Relaxed point defects in In2CdGeN4 (Pmn21)

Each is one defect in a periodic cell, named by the atoms that it adds and removes. Nearby atoms may have rearranged, and its site needn't be the most stable one. Unless it was free, the lattice is the bulk crystal's, which may come from another functional.

One N vacancy (Cd8Ge8In16N31, charge -3), loosely relaxed in r2SCAN:
63
Lattice="6.9926 5.8775 -5.5826 6.9926 -5.8775 -5.5826 -6.9926 5.8775 -5.5826" pbc="T T T"
N 6.908 5.025 -14.5
In 8.693 3.983 -13.954
In 5.232 3.865 -13.937
N 6.981 1.139 -12.081
N 1.976 3.934 -11.76
N 5.027 3.947 -11.79
N 8.955 3.953 -11.802
N 1.958 9.836 -11.791
N 10.478 0.743 -11.68
N 3.444 0.765 -11.702
N 3.492 6.633 -11.719
In 5.202 1.895 -11.161
In 8.744 1.907 -11.156
Cd 6.984 4.984 -11.222
In 1.773 7.787 -11.151
Ge 3.507 4.848 -11.142
Cd 0.022 4.92 -11.149
In 1.727 1.904 -10.906
N 10.48 -1.207 -9.277
N 3.453 -1.017 -9.26
N 3.579 4.885 -9.289
N -1.67 1.901 -9.026
N 5.535 1.941 -9.034
N 8.544 1.922 -9.006
N -1.515 7.68 -9.025
N 1.531 7.791 -9.004
N 7.002 -0.739 -8.901
N 0.122 5.016 -8.859
N 7.015 5.154 -8.927
Ge -0.021 1.041 -8.57
In 5.231 -1.848 -8.38
Cd 10.456 0.881 -8.388
Ge 7.018 1.052 -8.359
Cd 3.423 1.175 -8.412
In 1.957 3.75 -8.383
In -1.707 3.946 -8.368
In 5.285 3.985 -8.393
In 8.736 3.976 -8.367
Ge 0.039 6.844 -8.362
Cd 3.512 6.886 -8.363
In 8.708 -1.948 -8.329
N 0.006 1.167 -6.631
N 7.003 -4.698 -6.504
N 7.002 1.138 -6.488
N 5.03 -1.893 -6.228
N -1.984 3.982 -6.209
N 1.945 3.989 -6.199
N 5.019 3.952 -6.234
N 3.483 0.744 -6.137
In 5.218 -3.953 -5.595
Ge 3.493 -1.043 -5.573
In -1.741 1.906 -5.618
In 1.736 1.919 -5.623
In 5.219 1.898 -5.591
Ge 3.489 4.82 -5.558
Ge -3.515 4.857 -5.562
Cd 0.003 4.924 -5.599
Cd 6.975 4.954 -5.609
N 3.513 -1.145 -3.704
N 1.525 1.918 -3.471
N -1.531 1.981 -3.453
Cd 3.455 0.942 -2.794
Ge -0.005 1.078 -2.788
